Relaxed structures from a DFT study of S substituting for Si at the coincidence interface of B20 CoSi(001) with O-terminated α-quartz SiO2(0001)

They can include metastable forms and reference structures, such as a clean host or a free molecule. Learned potentials proposed many of the starting structures, and made any amorphous part.

A periodic cell (Co64SSi63), relaxed in r2SCAN:
128
Lattice="0 8.7648 8.7648 8.7648 0 8.7648 8.7648 8.7648 0" pbc="T T T"
Co 0.643 0.644 0.645
Co 5.013 5.025 0.646
Co 3.739 2.852 1.599
Co 8.126 7.215 1.557
Co 5.906 3.733 2.849
Co 5.941 8.137 2.831
Co 10.326 8.139 2.84
Co 1.597 3.74 2.853
Si 5.101 5.942 2.853
Si 9.448 10.268 2.882
Co 2.851 1.598 3.741
S 3.67 3.671 3.672
Co 2.847 5.907 3.733
Co 7.212 5.934 3.744
Si 8.081 8.081 3.699
Co 7.215 10.32 3.746
Co 5.024 0.646 5.015
Co 0.644 5.014 5.026
Co 4.978 4.979 4.98
Co 9.401 5.021 5.021
Co 5.019 9.402 5.021
Co 9.399 9.406 5.027
Si 5.941 2.852 5.103
Si 5.881 7.25 5.067
Si 10.269 7.259 5.068
Si 10.21 11.614 5.112
Co 3.731 2.848 5.907
Co 8.136 2.831 5.942
Si 2.851 5.102 5.943
Si 7.249 5.067 5.882
Co 3.742 7.213 5.934
Co 8.118 7.211 5.931
Co 12.509 7.221 5.928
Si 7.249 9.445 5.89
Si 11.641 9.458 5.885
Co 8.099 11.593 5.951
Co 5.933 3.743 7.214
Co 10.319 3.746 7.216
Co 1.555 8.127 7.216
Co 5.929 8.12 7.212
Co 10.312 8.133 7.206
Co 14.7 8.133 7.209
Co 5.926 12.51 7.222
Co 10.308 12.505 7.226
Si 5.066 5.882 7.251
Si 9.444 5.89 7.25
Si 5.067 10.27 7.259
Si 9.437 10.27 7.271
Si 13.827 10.28 7.253
Si 9.442 14.656 7.274
Co 7.214 1.557 8.128
Si 8.08 3.699 8.083
Co 2.83 5.942 8.138
Co 7.21 5.931 8.12
Co 11.592 5.95 8.101
Si 3.698 8.082 8.082
Si 8.076 8.077 8.078
Si 12.462 8.092 8.07
Co 2.838 10.327 8.139
Co 7.204 10.313 8.134
Co 11.595 10.324 8.117
Si 8.069 12.463 8.093
Si 12.463 12.462 8.075
Co 7.207 14.701 8.134
Si 10.267 2.881 9.45
Co 5.02 5.02 9.403
Co 9.405 5.026 9.4
Si 5.889 7.25 9.445
Si 10.269 7.27 9.439
Si 14.655 7.273 9.444
Co 5.025 9.4 9.407
Co 9.404 9.405 9.406
Co 13.786 9.412 9.4
Co 9.398 13.787 9.412
Si 5.883 11.642 9.458
Si 10.267 11.641 9.456
Si 14.653 11.642 9.452
Si 10.269 16.027 9.458
Si 11.613 5.112 10.212
Co 8.138 2.839 10.328
Si 7.258 5.068 10.271
Co 3.745 7.216 10.32
Co 8.132 7.205 10.313
Co 12.504 7.226 10.309
Si 2.88 9.449 10.269
Si 7.269 9.439 10.271
Si 11.64 9.455 10.268
Si 16.026 9.458 10.271
Co 8.116 11.597 10.325
Co 12.506 11.596 10.316
Si 7.251 13.828 10.28
Si 11.641 13.831 10.275
Si 9.457 5.885 11.643
Co 5.949 8.1 11.594
Co 10.323 8.117 11.597
Si 5.111 10.211 11.614
Si 9.454 10.268 11.642
Si 13.83 10.274 11.642
Co 10.314 12.507 11.597
Co 14.698 12.507 11.595
Si 13.833 14.647 11.642
Si 9.45 14.654 11.643
Co 7.221 5.927 12.511
Si 8.091 8.069 12.463
Si 12.461 8.075 12.464
Co 7.225 10.309 12.506
Co 11.595 10.315 12.508
Si 8.074 12.463 12.463
Si 12.46 12.461 12.462
Si 16.837 12.464 12.472
Co 11.594 14.7 12.507
Si 12.47 16.839 12.464
Si 10.279 7.252 13.828
Co 9.411 9.399 13.788
Si 10.273 11.642 13.832
Si 14.646 11.641 13.835
Co 13.786 13.787 13.787
Si 14.659 16.02 13.834
Si 11.64 13.834 14.648
Co 8.132 7.208 14.702
Si 7.272 9.444 14.656
Si 11.641 9.451 14.655
Co 12.506 11.595 14.7
Si 16.019 13.834 14.66
Si 9.457 10.27 16.028
Si 13.832 14.66 16.02
Si 12.463 12.471 16.839
Si 16.846 16.847 16.848

A periodic cell (Co81O84SSi115), relaxed in r2SCAN with the first 53 atoms held:
281
Lattice="8.7644 0 0 -4.3822 17.5288 0 0.4487 0.4788 22.386" pbc="T T T"
Si 4.961 2.106 0.055
Si 5.24 7.024 0.192
Co 1.742 8.999 0.379
Si 0.798 11.449 0.407
Si 0.875 2.585 0.453
Si -3.545 15.672 0.505
Si 0.904 15.664 0.513
Co 1.72 0.313 0.612
Co 6.08 4.742 0.554
Co 1.71 4.808 0.555
Si 0.775 6.864 0.585
Co 6.117 9.206 0.722
Co 1.696 13.531 0.729
Co 6.09 0.322 0.773
Co -2.66 13.545 0.801
Si -0.496 4.602 1.247
Si 8.269 0.207 1.279
Si -0.508 8.976 1.32
Si 3.877 13.313 1.329
Si 3.868 0.141 1.441
Co 3.057 2.437 1.383
Si 3.843 4.599 1.356
Co -1.408 6.84 1.446
Co 3.075 6.915 1.446
Si 3.875 9.056 1.356
Co -1.292 11.284 1.366
Si -0.504 13.457 1.439
Co 7.423 2.461 1.516
Co 2.893 11.208 1.535
Co -1.381 15.606 1.588
Co 3.031 15.618 1.562
Si 5.923 9.866 20.24
Si 1.779 1.91 20.289
Si 1.935 6.838 20.293
Si 1.665 12.05 20.29
Si -2.712 14.77 20.303
Si 1.408 17.558 20.334
Si 5.902 5.007 20.362
O 5.599 11.293 20.96
O 2.257 5.487 21.055
O 2.32 0.68 21.152
O 5.605 1.396 21.216
O 0.958 2.953 21.24
O -2.026 13.551 21.185
O 5.63 6.295 21.336
O 5.339 15.816 21.296
O 1.158 16.252 21.252
O 1.503 8 21.426
O 6.083 8.739 21.401
O 1.635 10.843 21.438
O 1.351 13.187 21.415
O 6.093 3.86 21.544
Si -2.283 12.115 22.076
Co 0.837 1.566 2.685
Co 5.189 1.59 2.736
Si 1.706 3.797 2.691
Si 6.035 3.792 2.654
Co 0.837 5.941 2.71
Co 5.183 5.952 2.686
Si 1.687 8.198 2.694
Si 6.038 8.171 2.729
Co 0.753 10.285 2.696
Co 5.195 10.336 2.792
Si -2.736 12.511 2.778
Si 1.657 12.564 2.793
Co 0.801 14.724 2.842
Co 5.152 14.709 2.782
Si -2.723 16.943 2.784
Si 1.685 16.94 2.812
Si -1.331 5.947 3.526
Si 3.064 5.973 3.542
Si -1.358 10.352 3.545
Si 3.049 1.586 3.56
Si 7.442 1.589 3.567
Co -0.405 3.722 3.599
Co 3.933 3.713 3.604
Co -0.444 8.092 3.62
Co 3.938 8.114 3.639
Si 3.04 10.351 3.586
Si -1.354 14.733 3.648
Si 3.039 14.729 3.632
Co -0.462 12.481 3.676
Co 3.911 12.477 3.687
Co -0.453 16.873 3.701
Co 3.943 16.884 3.674
Co 1.734 0.27 4.94
Co 6.134 0.264 4.94
Si 5.258 2.398 4.939
Co 1.756 4.629 4.876
Co 6.129 4.623 4.86
Si 0.88 6.772 4.929
Si 5.253 6.759 4.922
Co 1.73 9.027 4.889
Co 6.098 9.016 4.9
Co -2.664 13.407 4.945
Si 0.872 2.393 4.958
Si 0.851 11.161 4.966
Si 5.236 11.166 4.993
Co 1.726 13.401 4.968
Si -3.541 15.557 5.013
Si 0.86 15.563 5.033
Si -0.497 4.587 5.732
Si 3.888 4.568 5.74
Si -0.532 8.972 5.742
Si 3.854 0.21 5.84
Si 8.252 0.212 5.822
Co 3.01 2.421 5.835
Co 7.404 2.45 5.801
Co -1.377 6.807 5.769
Co 3.017 6.819 5.801
Si 3.866 8.971 5.773
Co -1.387 11.212 5.838
Si -0.523 13.368 5.821
Si 3.852 13.351 5.824
Co 2.963 11.22 5.855
Co -1.4 15.633 5.875
Co 2.993 15.613 5.872
Co 0.803 1.521 7.129
Co 5.199 1.525 7.059
Si 1.703 3.728 7.125
Co 0.841 5.892 7.068
Co 5.211 5.891 7.064
Si 1.7 8.12 7.138
Si 6.061 8.136 7.098
Co 0.812 10.235 7.067
Co 5.162 10.282 7.117
Co 0.808 14.687 7.131
Co 5.128 14.684 7.145
Si 6.097 3.72 7.168
Si -2.725 12.535 7.193
Si -2.728 16.907 7.239
Si 1.679 16.955 7.277
Si 1.645 12.492 7.351
Co 3.95 3.717 7.92
Si 3.06 5.934 7.928
Si -1.29 5.972 7.923
Co -0.445 8.073 7.929
Si 2.994 10.287 7.936
Si -1.384 14.707 7.914
Si 7.397 1.546 7.969
Co -0.399 3.754 7.963
Co 3.912 8.061 8.045
Si -1.246 10.413 8.027
Co 3.904 12.481 8.025
Co -0.546 12.563 8.017
Si 2.94 14.687 7.963
Si 3.132 1.552 8.077
Co 3.866 16.91 8.066
Co -0.41 16.88 8.152
Co 6.19 4.689 9.207
Co 6.151 9.042 9.171
Co 1.684 0.217 9.307
Co 1.739 4.631 9.26
Si 5.325 6.78 9.325
Co -2.715 13.349 9.318
Si 0.851 6.789 9.411
Co 1.777 8.903 9.389
Co 0.702 11.102 9.436
Co 1.753 16.016 9.441
Si 0.836 2.373 9.508
Si 5.259 11.122 9.451
Co 5.507 0.884 9.552
Co 1.867 13.37 9.591
Co 4.207 15.032 9.753
Co 7.286 2.624 9.88
Si 4.054 4.661 9.914
Si -0.487 9.106 9.974
Co 2.941 11.079 9.977
Co -0.662 14.936 9.953
Co 3.091 2.489 10.089
Co -1.3 6.979 10.121
Si 4.03 9.032 10.142
Si -0.466 4.717 10.158
Co 3.006 6.673 10.212
Si 3.226 17.615 10.186
S -2.67 15.709 10.329
Si -0.758 12.614 10.356
Si 4.028 12.955 10.522
Si -0.749 17.693 10.481
Si 1.624 14.788 11.276
Si 5.712 2.145 11.371
Si 1.924 5.11 11.41
Si 1.582 10.002 11.4
O 4.052 8.073 11.573
O 3.824 17.682 11.742
O 0.237 4.951 11.886
O -1.155 12.212 11.922
O 4.286 2.758 11.986
O 7.15 6.794 11.978
O 0.147 15.01 12.033
O 4.299 12.827 12.147
O -0.972 17.318 12.097
O 0.127 9.967 12.208
O 2.557 14.753 12.623
O 6.534 1.88 12.78
O 2.555 4.522 12.786
O 2.487 9.728 12.756
Si -0.67 5.972 12.928
Si -0.559 11.196 13.034
Si 7.886 1.009 13.087
Si 3.612 8.614 13.067
Si -0.452 16.128 13.073
Si 3.667 3.478 13.323
Si 3.652 13.767 13.29
O 0.362 1.949 13.557
O 0.46 6.837 13.688
O 4.84 9.295 13.819
O 0.515 12.022 13.905
O 4.781 14.684 13.942
O 7.363 4.98 13.967
O 3.006 7.416 13.962
O -1.619 10.478 13.989
O -1.499 15.347 14.012
O 0.659 16.797 14.008
O 4.799 4.281 14.107
O 2.925 2.365 14.205
O 3.165 17.552 14.319
O 2.988 12.824 14.41
Si 1.438 2.055 14.777
Si 1.634 7.079 14.765
Si 6.027 9.69 14.824
Si 6.148 4.578 14.946
Si -2.689 14.691 14.884
Si 1.629 12.254 15.051
Si 1.816 17.097 15.082
O -2.385 13.194 15.448
O 1.492 0.634 15.512
O 6.574 8.339 15.536
O 1.862 5.755 15.642
O 6.552 3.243 15.747
O 1.221 8.319 15.709
O 1.073 3.235 15.82
O 1.989 10.854 15.755
O 5.848 5.807 15.947
O 2.152 15.739 15.878
O 5.518 10.714 15.963
O 5.689 0.748 16.066
O 1.07 13.324 16.132
O -3.01 15.594 16.169
Si 6.119 7.238 16.641
Si 1.487 9.607 16.638
Si 5.886 12.154 16.602
Si 1.431 4.572 16.657
Si -3.028 17.104 16.716
Si 6.017 2.147 16.814
Si 1.491 14.687 16.908
O 4.734 7.715 17.325
O 4.526 12.653 17.316
O 0.101 10.017 17.358
O 4.689 2.717 17.52
O 0.093 4.977 17.465
O 0.164 15.345 17.536
O 4.33 17.292 17.492
O -1.724 17.273 17.648
O 2.68 4.387 17.66
O 2.626 9.283 17.726
O -1.679 11.967 17.686
O 7.285 7.08 17.752
O 7.187 1.913 17.896
O 2.598 14.343 18.036
Si 3.818 8.461 18.424
Si -0.639 10.971 18.426
Si 3.775 3.583 18.533
Si -0.539 6.011 18.535
Si -0.676 16.368 18.476
Si 8.157 0.821 18.591
Si 3.777 13.368 18.553
O 0.703 1.554 19.134
O 0.341 17.437 19.132
O 4.727 9.519 19.24
O 0.458 11.847 19.238
O 4.739 4.633 19.331
O 0.651 6.787 19.286
O 3.202 7.392 19.448
O 4.899 14.187 19.35
O -1.441 10.01 19.453
O 3.056 12.256 19.506
O -1.503 15.432 19.492
O 3.049 2.63 19.581
O 7.293 5.196 19.584
O 2.911 17.579 19.721

A periodic cell (Co81O84SSi115), relaxed in r2SCAN with the first 53 atoms held:
281
Lattice="8.7644 0 0 -4.3822 17.5288 0 0.4487 0.4788 22.386" pbc="T T T"
Si 4.961 2.106 0.055
Si 5.24 7.024 0.192
Co 1.742 8.999 0.379
Si 0.798 11.449 0.407
Si 0.875 2.585 0.453
Si -3.545 15.672 0.505
Si 0.904 15.664 0.513
Co 1.72 0.313 0.612
Co 6.08 4.742 0.554
Co 1.71 4.808 0.555
Si 0.775 6.864 0.585
Co 6.117 9.206 0.722
Co 1.696 13.531 0.729
Co 6.09 0.322 0.773
Co -2.66 13.545 0.801
Si -0.496 4.602 1.247
Si 8.269 0.207 1.279
Si -0.508 8.976 1.32
Si 3.877 13.313 1.329
Si 3.868 0.141 1.441
Co 3.057 2.437 1.383
Si 3.843 4.599 1.356
Co -1.408 6.84 1.446
Co 3.075 6.915 1.446
Si 3.875 9.056 1.356
Co -1.292 11.284 1.366
Si -0.504 13.457 1.439
Co 7.423 2.461 1.516
Co 2.893 11.208 1.535
Co -1.381 15.606 1.588
Co 3.031 15.618 1.562
Si 5.923 9.866 20.24
Si 1.779 1.91 20.289
Si 1.935 6.838 20.293
Si 1.665 12.05 20.29
Si -2.712 14.77 20.303
Si 1.408 17.558 20.334
Si 5.902 5.007 20.362
O 5.599 11.293 20.96
O 2.257 5.487 21.055
O 2.32 0.68 21.152
O 5.605 1.396 21.216
O 0.958 2.953 21.24
O -2.026 13.551 21.185
O 5.63 6.295 21.336
O 5.339 15.816 21.296
O 1.158 16.252 21.252
O 1.503 8 21.426
O 6.083 8.739 21.401
O 1.635 10.843 21.438
O 1.351 13.187 21.415
O 6.093 3.86 21.544
Si -2.283 12.115 22.076
Co 0.839 1.567 2.69
Co 5.192 1.589 2.74
Si 1.706 3.798 2.691
Si 6.034 3.792 2.654
Co 0.838 5.942 2.709
Co 5.182 5.953 2.684
Si 1.687 8.201 2.69
Si 6.039 8.174 2.727
Co 0.755 10.287 2.694
Co 5.197 10.341 2.791
Si -2.733 12.515 2.779
Si 1.661 12.567 2.793
Co 0.806 14.726 2.842
Co 5.154 14.712 2.784
Si -2.72 16.946 2.786
Si 1.69 16.942 2.813
Si -1.333 5.948 3.523
Si 3.062 5.976 3.539
Si -1.355 10.358 3.544
Si 3.054 1.592 3.563
Si 7.446 1.591 3.57
Co -0.407 3.726 3.597
Co 3.932 3.715 3.607
Co -0.445 8.099 3.614
Co 3.938 8.12 3.633
Si 3.044 10.357 3.586
Si -1.349 14.736 3.647
Si 3.043 14.734 3.635
Co -0.459 12.484 3.674
Co 3.913 12.482 3.688
Co -0.448 16.878 3.702
Co 3.947 16.886 3.679
Co 1.746 0.283 4.942
Co 6.14 0.266 4.944
Si 5.262 2.4 4.942
Co 1.756 4.629 4.879
Co 6.123 4.624 4.862
Si 0.878 6.778 4.917
Si 5.254 6.768 4.911
Co 1.731 9.033 4.883
Co 6.1 9.025 4.895
Co -2.657 13.412 4.95
Si 0.878 2.403 4.957
Si 0.856 11.166 4.963
Si 5.242 11.176 4.993
Co 1.734 13.402 4.971
Si -3.531 15.563 5.017
Si 0.869 15.566 5.033
Si -0.505 4.59 5.723
Si 3.887 4.588 5.74
Si -0.528 8.983 5.737
Si 3.866 0.221 5.835
Si 8.255 0.21 5.83
Co 7.399 2.452 5.811
Co -1.376 6.819 5.757
Co 3.01 6.83 5.786
Si 3.867 8.977 5.767
Co -1.382 11.223 5.843
Si -0.51 13.369 5.814
Si 3.867 13.357 5.829
Co 3.033 2.456 5.867
Co 2.97 11.223 5.856
Co -1.39 15.637 5.867
Co 3.001 15.619 5.88
Co 5.204 5.907 7.046
Co 0.771 1.542 7.112
Co 5.217 1.519 7.078
Si 1.681 3.74 7.128
Co 0.826 5.9 7.051
Si 1.698 8.126 7.13
Si 6.068 8.158 7.083
Co 0.819 10.239 7.06
Co 5.162 10.288 7.112
Co 0.824 14.689 7.133
Si 6.08 3.723 7.169
Si -2.723 12.542 7.207
Co 5.155 14.713 7.156
Si -2.712 16.935 7.227
Si 1.651 12.487 7.349
Si 1.698 16.951 7.291
Si 3.028 5.945 7.906
Si -1.287 5.991 7.902
Co -0.439 8.084 7.929
Si 2.995 10.281 7.939
Si -1.357 14.677 7.89
Si 7.394 1.532 7.997
Co -0.44 3.758 7.955
Co 3.925 3.8 8.023
Co 3.908 8.056 8.033
Si -1.233 10.424 8.028
Co 3.903 12.477 8.024
Co -0.531 12.574 8.03
Si 2.951 14.659 7.955
Si 3.187 1.592 8.068
Co -0.43 16.86 8.133
Co 3.908 16.901 8.134
Co 1.729 0.403 9.233
Co 6.191 4.728 9.193
Co 6.165 9.064 9.161
Co 1.652 4.628 9.25
Si 5.381 6.852 9.253
Co -2.726 13.39 9.344
Si 0.848 6.787 9.416
Co 1.799 8.876 9.4
Co 0.708 11.081 9.433
Co 1.692 15.985 9.423
Si 0.784 2.435 9.526
Si 5.251 11.117 9.453
Co 5.428 0.831 9.589
Co 1.864 13.318 9.602
Si -2.727 15.72 9.726
Co 3.939 14.985 9.839
Co 7.21 2.629 9.885
Co -0.525 14.936 9.923
S 4.193 4.579 10.017
Si -0.474 9.11 9.984
Co 2.947 11.06 9.985
Co 3.153 2.539 10.083
Co -1.297 6.995 10.129
Si -0.514 4.719 10.161
Co 3.044 6.549 10.156
Si 4.04 8.996 10.151
Si 3.162 17.549 10.21
Si -0.774 12.629 10.361
Si -0.841 17.463 10.463
Si 4.066 12.913 10.583
Si 1.684 14.741 11.277
Si 5.661 2.029 11.409
Si 1.854 5.026 11.396
Si 1.608 9.982 11.409
O 4.08 8.036 11.576
O 3.82 17.663 11.735
O 0.191 4.932 11.904
O -1.15 12.198 11.926
O 4.229 2.583 12.049
O 7.15 6.818 11.991
O 0.177 14.979 11.996
O -1.12 17.182 12.096
O 0.141 9.959 12.201
O 4.287 12.746 12.213
O 2.547 4.456 12.744
O 2.559 14.708 12.665
O 6.54 1.846 12.796
O 2.492 9.673 12.769
Si -0.681 5.987 12.941
Si -0.547 11.183 13.034
Si 7.893 0.979 13.092
Si 3.634 8.572 13.068
Si -0.459 16.059 13.062
Si 3.653 3.427 13.325
Si 3.665 13.73 13.332
O 0.367 1.92 13.564
O 0.483 6.833 13.672
O 4.856 9.276 13.811
O 0.538 12.014 13.892
O 4.816 14.658 13.935
O 0.656 16.803 13.941
O 4.802 4.266 14.05
O 7.354 5.011 13.996
O 3.035 7.377 13.976
O -1.595 10.459 14
O -1.433 15.241 14.044
O 2.912 2.377 14.281
O 3.167 17.512 14.317
O 3.001 12.824 14.484
Si 1.419 2.03 14.807
Si 1.651 7.046 14.764
Si 6.044 9.659 14.82
Si 6.123 4.568 14.936
Si -2.666 14.638 14.896
Si 1.794 17.074 15.05
Si 1.625 12.233 15.068
O 1.473 0.596 15.517
O 6.58 8.295 15.519
O -2.391 13.14 15.456
O 1.85 5.7 15.617
O 6.525 3.225 15.726
O 1.242 8.273 15.727
O 1.972 10.82 15.75
O 2.101 15.706 15.84
O 1.024 3.193 15.856
O 5.668 0.727 16.034
O 5.798 5.779 15.954
O 5.529 10.665 15.974
O 1.042 13.287 16.154
O -2.987 15.555 16.172
Si 6.108 7.21 16.634
Si 1.486 9.575 16.643
Si 5.887 12.106 16.614
Si 1.425 4.539 16.66
Si -3.021 17.065 16.721
Si 6.015 2.118 16.793
Si 1.481 14.661 16.903
O 4.735 7.712 17.324
O 4.532 12.608 17.331
O 0.1 9.98 17.367
O 4.705 2.686 17.535
O 0.104 4.964 17.484
O 4.348 17.24 17.518
O 2.694 4.359 17.639
O 0.171 15.321 17.559
O -1.708 17.255 17.637
O 7.279 7.051 17.74
O 2.629 9.279 17.734
O -1.674 11.936 17.692
O 7.207 1.871 17.847
O 2.62 14.333 18.003
Si 3.823 8.456 18.426
Si -0.63 10.946 18.431
Si 3.785 3.568 18.53
Si -0.536 6.004 18.54
Si 3.786 13.359 18.549
Si -0.668 16.358 18.481
Si 8.168 0.799 18.585
O 0.705 1.549 19.13
O 0.345 17.436 19.129
O 4.731 9.518 19.237
O 0.467 11.833 19.231
O 4.745 4.627 19.324
O 0.65 6.792 19.285
O 4.907 14.188 19.339
O 3.206 7.388 19.451
O -1.433 9.997 19.467
O 3.057 12.264 19.514
O -1.5 15.436 19.502
O 3.05 2.63 19.584
O 7.299 5.195 19.594
O 2.911 17.583 19.723

A periodic cell (Co81O84SSi115), relaxed in r2SCAN with the first 53 atoms held:
281
Lattice="8.7644 0 0 -4.3822 17.5288 0 0.4487 0.4788 22.386" pbc="T T T"
Si 4.961 2.106 0.055
Si 5.24 7.024 0.192
Co 1.742 8.999 0.379
Si 0.798 11.449 0.407
Si 0.875 2.585 0.453
Si -3.545 15.672 0.505
Si 0.904 15.664 0.513
Co 1.72 0.313 0.612
Co 6.08 4.742 0.554
Co 1.71 4.808 0.555
Si 0.775 6.864 0.585
Co 6.117 9.206 0.722
Co 1.696 13.531 0.729
Co 6.09 0.322 0.773
Co -2.66 13.545 0.801
Si -0.496 4.602 1.247
Si 8.269 0.207 1.279
Si -0.508 8.976 1.32
Si 3.877 13.313 1.329
Si 3.868 0.141 1.441
Co 3.057 2.437 1.383
Si 3.843 4.599 1.356
Co -1.408 6.84 1.446
Co 3.075 6.915 1.446
Si 3.875 9.056 1.356
Co -1.292 11.284 1.366
Si -0.504 13.457 1.439
Co 7.423 2.461 1.516
Co 2.893 11.208 1.535
Co -1.381 15.606 1.588
Co 3.031 15.618 1.562
Si 5.923 9.866 20.24
Si 1.779 1.91 20.289
Si 1.935 6.838 20.293
Si 1.665 12.05 20.29
Si -2.712 14.77 20.303
Si 1.408 17.558 20.334
Si 5.902 5.007 20.362
O 5.599 11.293 20.96
O 2.257 5.487 21.055
O 2.32 0.68 21.152
O 5.605 1.396 21.216
O 0.958 2.953 21.24
O -2.026 13.551 21.185
O 5.63 6.295 21.336
O 5.339 15.816 21.296
O 1.158 16.252 21.252
O 1.503 8 21.426
O 6.083 8.739 21.401
O 1.635 10.843 21.438
O 1.351 13.187 21.415
O 6.093 3.86 21.544
Si -2.283 12.115 22.076
Si 6.034 3.796 2.646
Co 0.833 1.566 2.678
Co 5.189 1.592 2.726
Si 1.705 3.801 2.683
Co 0.838 5.948 2.707
Co 5.182 5.958 2.68
Si 1.687 8.202 2.693
Si 6.038 8.176 2.73
Co 0.752 10.287 2.7
Co 5.193 10.34 2.797
Si -2.738 12.514 2.783
Si 1.657 12.565 2.798
Co 0.799 14.724 2.847
Co 5.147 14.708 2.789
Si -2.729 16.94 2.784
Si 1.683 16.938 2.812
Si 3.047 1.584 3.547
Si -1.331 5.955 3.521
Si 3.063 5.979 3.537
Si -1.359 10.357 3.55
Si 7.441 1.586 3.561
Co -0.408 3.732 3.584
Co 3.931 3.718 3.592
Co -0.446 8.099 3.62
Co 3.936 8.12 3.639
Si 3.04 10.358 3.59
Si 3.034 14.733 3.642
Co -0.465 12.482 3.679
Co 3.909 12.483 3.699
Si -1.361 14.733 3.652
Co -0.457 16.87 3.697
Co 3.936 16.88 3.682
Co 6.126 4.632 4.843
Co 1.738 0.271 4.929
Co 6.132 0.262 4.941
Si 0.869 2.399 4.925
Si 5.255 2.401 4.915
Co 1.752 4.637 4.864
Si 0.877 6.779 4.925
Si 5.251 6.766 4.917
Co 1.732 9.032 4.89
Co 6.098 9.021 4.903
Si 0.848 11.162 4.973
Si 5.234 11.171 5.004
Co -2.678 13.412 4.959
Co 1.724 13.401 4.979
Si -3.55 15.563 5.031
Si 0.855 15.567 5.038
Si -0.495 4.599 5.721
Si 3.883 4.585 5.723
Si -0.535 8.971 5.747
Si 3.856 0.207 5.83
Si 8.231 0.217 5.833
Co 3.005 2.434 5.793
Co 7.4 2.464 5.772
Co -1.381 6.81 5.765
Co 3.015 6.823 5.794
Si 3.867 8.969 5.777
Si -0.528 13.367 5.816
Si 3.855 13.367 5.844
Co -1.392 11.218 5.859
Co 2.963 11.223 5.867
Co -1.418 15.638 5.873
Co 2.983 15.635 5.902
Co 0.774 1.534 7.044
Co 5.207 1.545 7.027
Si 1.683 3.724 7.11
Si 6.092 3.748 7.116
Co 0.85 5.906 7.054
Co 5.227 5.896 7.053
Si 1.704 8.111 7.14
Si 6.065 8.128 7.103
Co 0.811 10.221 7.071
Co 5.16 10.274 7.127
Co 0.799 14.689 7.133
Si -2.744 12.546 7.21
Co 5.126 14.749 7.198
Si -2.749 16.952 7.277
Si 1.675 16.971 7.316
Si 1.631 12.479 7.359
Si 7.385 1.665 7.949
Co 3.957 3.728 7.873
Co -0.412 3.765 7.918
Si 3.057 5.909 7.916
Si 7.467 5.937 7.921
Co -0.443 8.05 7.933
Si 2.993 10.27 7.939
Si -1.385 14.675 7.887
Si 3.15 1.604 7.965
Si -1.246 10.402 8.038
Co 3.889 12.487 8.034
Co -0.554 12.573 8.039
Si 2.905 14.662 7.965
Co 3.922 8.031 8.052
Co -0.455 16.849 8.13
Co 3.838 17.002 8.244
Co 6.218 4.575 9.236
Co 6.156 9.021 9.175
Co 1.816 0.467 9.31
Co 1.766 4.583 9.27
Si 5.354 6.723 9.324
Si 0.87 6.754 9.396
Co 1.782 8.877 9.394
Co 0.681 11.068 9.437
Co -2.756 13.376 9.354
Co 5.838 0.783 9.543
Si 5.238 11.096 9.451
Co 1.6 15.895 9.469
Co 1.851 13.281 9.628
Si -2.762 15.737 9.71
Co 3.919 14.963 9.832
Si 4.08 4.634 9.886
Co -0.589 14.877 9.915
Co 7.93 2.398 9.973
Si -0.484 9.072 9.978
Co 2.929 11.048 9.98
Co 3.351 2.379 10.071
Si -0.425 4.697 10.112
Co -1.29 6.934 10.123
Si 4.035 9.001 10.142
Co 3.023 6.644 10.201
Si -0.819 12.589 10.371
Si -0.562 17.454 10.374
S 1.242 2.201 10.475
Si 3.195 17.125 10.463
Si 4.054 12.883 10.6
Si 5.928 2.167 11.237
Si 1.632 14.653 11.318
Si 1.941 5.132 11.424
Si 1.607 9.973 11.414
O 4.08 8.05 11.573
O 4.474 2.704 11.928
O 0.276 4.942 11.899
O -1.168 12.17 11.943
O 3.839 17.484 11.936
O 7.177 6.776 11.993
O -0.923 17.214 11.999
O 0.148 14.902 12.062
O 0.152 9.949 12.22
O 4.301 12.732 12.227
O 6.767 2.002 12.657
O 2.642 4.441 12.715
O 2.532 14.652 12.69
O 2.511 9.694 12.77
Si -0.621 5.97 12.933
Si -0.52 11.181 13.05
Si 3.66 8.602 13.068
Si -0.42 16.082 13.052
Si 7.966 1.013 13.15
Si 3.786 3.424 13.241
Si 3.678 13.717 13.344
O 0.485 1.899 13.573
O 0.535 6.846 13.647
O 4.902 9.308 13.776
O 0.582 12.029 13.872
O 4.812 14.68 13.923
O 0.699 16.809 13.946
O 4.883 4.28 14.024
O 7.445 4.999 14.017
O 3.075 7.417 13.997
O -1.472 15.362 14.033
O -1.541 10.47 14.052
O 3.049 2.323 14.154
O 3.132 17.692 14.44
O 3.047 12.815 14.516
Si 1.572 2.036 14.773
Si 1.676 7.087 14.76
Si 6.059 9.683 14.826
Si 6.188 4.569 14.931
Si -2.671 14.691 14.887
Si 1.644 12.257 15.07
Si 1.774 17.129 15.102
O 1.601 0.623 15.525
O 6.571 8.319 15.538
O -2.377 13.192 15.451
O 1.874 5.765 15.642
O 6.547 3.214 15.725
O 1.231 8.323 15.693
O 1.194 3.225 15.799
O 1.968 10.859 15.787
O 5.842 5.782 15.94
O 2.122 15.761 15.875
O 5.519 10.706 15.953
O 5.581 0.747 16.09
O 1.046 13.337 16.119
O -3.009 15.593 16.169
Si 6.122 7.211 16.637
Si 1.487 9.592 16.648
Si 5.895 12.142 16.598
Si 1.459 4.574 16.651
Si -3.01 17.102 16.721
Si 5.989 2.144 16.81
Si 1.486 14.69 16.903
O 4.745 7.686 17.338
O 4.543 12.636 17.327
O 0.1 4.943 17.448
O 0.104 9.977 17.383
O 4.682 2.752 17.518
O 4.337 17.312 17.468
O 0.166 15.34 17.552
O 2.684 4.429 17.686
O 7.3 7.05 17.734
O 2.639 9.264 17.718
O -1.663 11.947 17.672
O -1.734 17.256 17.688
O 7.168 1.897 17.879
O 2.612 14.337 18.008
Si 3.829 8.449 18.425
Si -0.632 10.956 18.43
Si 3.769 3.601 18.544
Si -0.528 5.982 18.523
Si 3.785 13.366 18.548
Si -0.671 16.36 18.496
Si 8.154 0.823 18.581
O 0.694 1.559 19.136
O 0.341 17.441 19.135
O 4.735 9.517 19.232
O 0.465 11.842 19.231
O 4.731 4.644 19.344
O 0.66 6.765 19.274
O 4.902 14.197 19.341
O 3.207 7.395 19.459
O -1.436 10.01 19.466
O 3.056 12.265 19.509
O -1.484 15.42 19.515
O 3.046 2.631 19.577
O 7.293 5.183 19.576
O 2.909 17.576 19.711
